Relaxed structures: R-3 ZnTiO3(10-14) on P2/c ZnWO4(110)

1 cell of ZnTiO3(10-14) on 1 of ZnWO4(110), with [1-210] along [001]; the film is strained by −1.2% and −3.2% in the plane and +2.3% along its normal. The learned potential PET-MAD placed the film on the substrate, for up to three pairs of terminations. DFT then relaxed up to 6 Å on each side of the interface, with the rest of the substrate held and the rest of the film rigid, and the same atoms of each slab alone.

The interface (82 O, 14 Ti, 10 W and 24 Zn atoms), relaxed in r2SCAN+rVV10:
130
Lattice="4.9083 0 0 -0.0391 7.3543 0 0 0 51.2" pbc="T T F"
O 3.623 1.726 6.543
O 4.231 4.654 6.775
W 3.602 3.131 7.547
Zn 4.062 6.286 7.642
O 1.924 3.531 7.942
O 0.621 0.104 8.055
O 4.44 2.743 9.116
O 2.832 6.388 9.156
W 1.319 0.027 9.682
Zn 1.225 3.642 9.761
O 2.056 1.621 9.944
O 0.33 5.458 9.911
O 4.673 0.314 10.752
O 2.959 4.178 10.811
Zn 3.753 2.11 10.982
W 3.726 5.77 11.039
O 2.172 6.737 11.513
O 0.536 3.071 11.691
O 4.481 5.665 12.653
O 2.838 1.991 12.805
W 1.286 2.974 13.311
Zn 1.266 6.631 13.328
O 2.027 4.592 13.532
O 0.383 1.063 13.565
O 4.642 3.277 14.374
O 2.96 7.103 14.407
W 3.74 1.366 14.629
Zn 3.72 5.064 14.612
O 2.188 2.349 15.134
O 0.505 6.029 15.287
O 4.481 1.265 16.258
O 2.799 4.945 16.411
Zn 1.266 2.23 16.933
W 1.247 5.928 16.916
O 2.027 0.191 17.138
O 0.344 4.017 17.171
O 2.96 2.702 18.012
O 4.603 6.23 17.98
Zn 3.72 0.663 18.217
W 3.701 4.32 18.234
O 2.149 5.303 18.74
O 0.505 1.629 18.892
O 4.458 4.224 19.852
O 2.805 0.536 20.034
W 1.254 1.464 20.504
Zn 1.263 5.21 20.556
O 1.977 3.095 20.755
O 0.333 6.97 20.788
O 4.627 1.801 21.62
O 2.932 5.678 21.644
Zn 3.71 3.602 21.689
W 3.711 7.273 21.95
O 2.197 0.859 22.466
O 0.446 4.58 22.452
O 2.897 3.607 23.507
O 4.532 7.079 23.487
W 1.249 3.996 23.933
Zn 1.3 0.668 24.278
O 0.45 2.49 24.498
O 1.25 5.209 25.245
O 2.913 1.299 25.519
O 0.439 0.327 26.162
O 3.805 4.033 26.267
Ti 4.364 2.321 26.419
Zn 4.495 5.933 26.591
Ti 2.022 0.791 27.043
Zn 2.051 4.398 27.091
O 1.146 2.633 27.225
O 2.725 6.435 27.385
O 3.554 1.738 28.016
O 0.521 5.297 28.288
O 1.365 0.582 28.996
O 2.85 4.344 29.078
Ti 2.039 6.242 29.322
Zn 2.064 2.555 29.4
Zn 4.477 1.041 29.686
Ti 4.512 4.721 29.805
O 0.28 3.018 30.123
O 3.676 6.603 30.08
O 1.109 5.649 30.836
O 2.995 1.876 31.055
O 0.431 0.935 31.807
O 3.816 4.499 31.754
Ti 4.509 2.806 32.085
Zn 4.51 6.508 32.157
Zn 2.032 4.958 32.503
Ti 2.073 1.307 32.575
O 1.243 3.175 32.855
O 2.728 6.969 32.911
O 3.585 2.241 33.61
O 0.524 5.82 33.829
O 1.38 1.094 34.531
O 2.865 4.884 34.585
Zn 2.074 3.102 34.935
Ti 2.034 6.755 34.862
Zn 4.504 1.552 35.28
Ti 4.506 5.256 35.352
O 3.676 7.124 35.633
O 0.292 3.563 35.688
O 1.109 6.19 36.387
O 2.996 2.414 36.606
O 3.814 5.042 37.309
O 0.428 1.478 37.362
Ti 4.506 3.349 37.64
Zn 4.507 7.051 37.713
Ti 2.07 1.85 38.13
Zn 2.029 5.501 38.058
O 1.24 3.718 38.41
O 2.764 0.158 38.466
O 3.582 2.784 39.165
O 0.532 6.342 39.381
O 1.384 1.636 40.087
O 2.879 5.407 40.173
Ti 2.041 7.29 40.394
Zn 2.098 3.624 40.522
Zn 4.516 2.131 40.81
Ti 4.535 5.747 40.919
O 3.738 0.326 41.129
O 0.311 4.065 41.252
O 1.12 6.742 41.913
O 3.045 2.889 42.156
O 3.925 5.64 42.91
Zn 4.43 0.329 43.073
O 0.481 2.009 43.114
Ti 4.597 3.863 43.323
Zn 2.097 6.038 43.512
Ti 2.246 2.352 43.712
O 2.694 0.573 44.004
O 1.305 4.339 43.974
O 3.565 3.268 44.667

The strained slab of R-3 ZnTiO3(10-14) alone (42 O, 14 Ti and 14 Zn atoms), relaxed in r2SCAN+rVV10:
70
Lattice="4.9083 0 0 -0.0391 7.3543 0 0 0 33.6" pbc="T T F"
O 3.036 1.385 7.234
O 0.379 0.312 7.919
O 3.888 4.088 7.908
Ti 4.338 2.31 8.193
Zn 4.449 5.977 8.382
Ti 1.985 0.805 8.572
O 1.206 2.651 8.79
Zn 2.151 4.344 8.823
O 2.628 6.382 8.998
O 3.548 1.771 9.75
O 0.517 5.271 9.987
O 1.37 0.606 10.645
O 2.847 4.338 10.777
Ti 2.015 6.273 10.977
Zn 2.073 2.531 11.099
Zn 4.497 1.037 11.389
Ti 4.508 4.726 11.508
O 3.665 6.61 11.732
O 0.292 3.024 11.819
O 1.106 5.677 12.517
O 3.006 1.877 12.755
O 3.821 4.507 13.444
O 0.436 0.943 13.498
Ti 4.513 2.814 13.775
Zn 4.515 6.515 13.848
Zn 2.036 4.965 14.193
Ti 2.077 1.314 14.265
O 1.248 3.183 14.546
O 2.732 6.976 14.601
O 3.589 2.248 15.3
O 0.528 5.827 15.519
O 1.385 1.101 16.222
O 2.869 4.891 16.275
Zn 2.079 3.11 16.626
Ti 2.038 6.762 16.553
Zn 4.508 1.559 16.971
Ti 4.511 5.263 17.043
O 3.681 7.131 17.323
O 0.296 3.571 17.379
O 1.114 6.197 18.078
O 3.001 2.422 18.297
O 3.818 5.049 18.999
O 0.433 1.486 19.053
Ti 4.51 3.356 19.33
Zn 4.512 7.058 19.403
Zn 2.033 5.508 19.748
Ti 2.075 1.857 19.82
O 1.245 3.725 20.1
O 2.769 0.165 20.156
O 3.586 2.791 20.855
O 0.537 6.349 21.072
O 1.389 1.643 21.777
O 2.883 5.415 21.864
Ti 2.046 7.298 22.085
Zn 2.102 3.631 22.213
Zn 4.52 2.139 22.5
Ti 4.54 5.755 22.61
O 3.742 0.334 22.82
O 0.316 4.072 22.943
O 1.125 6.749 23.604
O 3.05 2.897 23.846
O 3.93 5.647 24.6
Zn 4.434 0.336 24.763
O 0.486 2.016 24.805
Ti 4.602 3.87 25.013
Zn 2.102 6.045 25.203
Ti 2.251 2.36 25.402
O 2.699 0.58 25.694
O 1.31 4.346 25.664
O 3.57 3.275 26.358

The interface (82 O, 14 Ti, 10 W and 24 Zn atoms), relaxed in r2SCAN+rVV10:
130
Lattice="4.9083 0 0 -0.0391 7.3543 0 0 0 51.2" pbc="T T F"
O 0.732 0.321 6.563
O 2.896 6.488 7.793
W 1.414 0.09 8.093
O 2.092 1.824 8.444
O 0.524 5.501 8.479
Zn 1.428 3.778 8.672
O 4.75 0.366 9.277
O 3.229 4.178 9.281
W 3.821 5.893 9.564
Zn 3.701 2.008 9.65
O 2.308 6.775 10.183
O 0.533 3.026 10.299
O 4.551 5.697 11.208
O 2.831 1.99 11.425
W 1.282 2.971 11.943
Zn 1.294 6.643 11.883
O 2.044 4.571 12.131
O 0.377 1.061 12.184
O 4.642 3.277 12.982
O 2.96 7.103 13.015
W 3.74 1.366 13.237
Zn 3.72 5.064 13.22
O 2.188 2.349 13.742
O 0.505 6.029 13.895
O 4.481 1.265 14.866
O 2.799 4.945 15.019
Zn 1.266 2.23 15.541
W 1.247 5.928 15.524
O 2.027 0.191 15.746
O 0.344 4.017 15.778
O 2.96 2.702 16.62
O 4.603 6.23 16.588
Zn 3.72 0.663 16.825
W 3.701 4.32 16.842
O 2.149 5.303 17.348
O 0.505 1.629 17.5
O 4.442 4.219 18.471
O 2.798 0.544 18.624
W 1.247 1.528 19.13
Zn 1.227 5.184 19.146
O 1.988 3.145 19.351
O 0.305 6.971 19.384
O 4.608 1.83 20.194
O 2.925 5.676 20.24
Zn 3.681 3.625 20.417
W 3.673 7.282 20.458
O 2.155 0.918 20.945
O 0.462 4.567 21.052
O 4.363 7.232 22.122
O 2.652 3.458 22.162
Zn 1.222 0.825 22.691
W 1.127 4.614 22.741
O 1.877 6.217 22.92
O 0.184 2.502 23.007
O 4.433 4.853 23.609
W 3.497 2.866 23.885
O 2.779 1.177 24.069
Zn 3.649 6.593 24.164
O 1.951 3.964 24.381
O 0.431 7.119 25.438
O 3.971 3.185 25.535
O 2.898 6.083 26.006
O 1.464 2.326 26.423
Ti 1.956 0.646 26.468
Zn 2.051 4.277 26.492
Ti 4.474 6.478 26.965
Zn 4.608 2.624 27.248
O 3.649 0.901 27.26
O 0.336 4.819 27.382
O 1.131 0.042 28.005
O 3.008 3.668 28.292
O 3.799 6.277 28.959
O 0.419 2.674 29.124
Ti 4.523 4.604 29.303
Zn 4.543 0.86 29.427
Zn 2.021 6.729 29.691
Ti 2.108 3.082 29.805
O 2.762 1.363 30.12
O 1.249 4.95 30.084
O 3.597 4.007 30.835
O 0.581 0.211 31.056
O 1.4 2.847 31.755
O 2.884 6.638 31.808
Ti 2.092 1.154 32.086
Zn 2.093 4.856 32.159
Zn 4.523 3.306 32.504
Ti 4.525 7.01 32.576
O 3.735 1.523 32.856
O 0.311 5.317 32.912
O 1.168 0.589 33.611
O 3.015 4.168 33.83
O 3.833 6.796 34.532
O 0.448 3.232 34.586
Zn 4.566 1.45 34.936
Ti 4.525 5.103 34.864
Zn 2.048 7.255 35.282
Ti 2.089 3.604 35.354
O 1.259 5.472 35.634
O 2.784 1.912 35.69
O 3.601 4.538 36.389
O 0.579 0.762 36.608
O 1.397 3.39 37.31
O 2.881 7.181 37.364
Ti 2.089 1.697 37.641
Zn 2.091 5.399 37.714
Ti 4.562 0.198 38.131
Zn 4.52 3.849 38.059
O 3.732 2.066 38.411
O 0.308 5.86 38.467
O 1.165 1.132 39.166
O 3.024 4.69 39.383
O 3.837 7.338 40.088
O 0.462 3.755 40.175
Ti 4.533 5.638 40.396
Zn 4.589 1.972 40.524
Zn 2.099 0.479 40.811
Ti 2.118 4.095 40.921
O 1.282 6.029 41.131
O 2.803 2.413 41.254
O 3.611 5.09 41.915
O 0.628 1.238 42.157
O 1.509 3.988 42.911
O 2.973 0.357 43.116
Zn 1.974 6.032 43.074
Ti 2.18 2.211 43.324
Zn 4.589 4.386 43.514
Ti 4.738 0.701 43.713
O 3.797 2.687 43.975
O 0.238 6.275 44.005
O 1.149 1.616 44.669
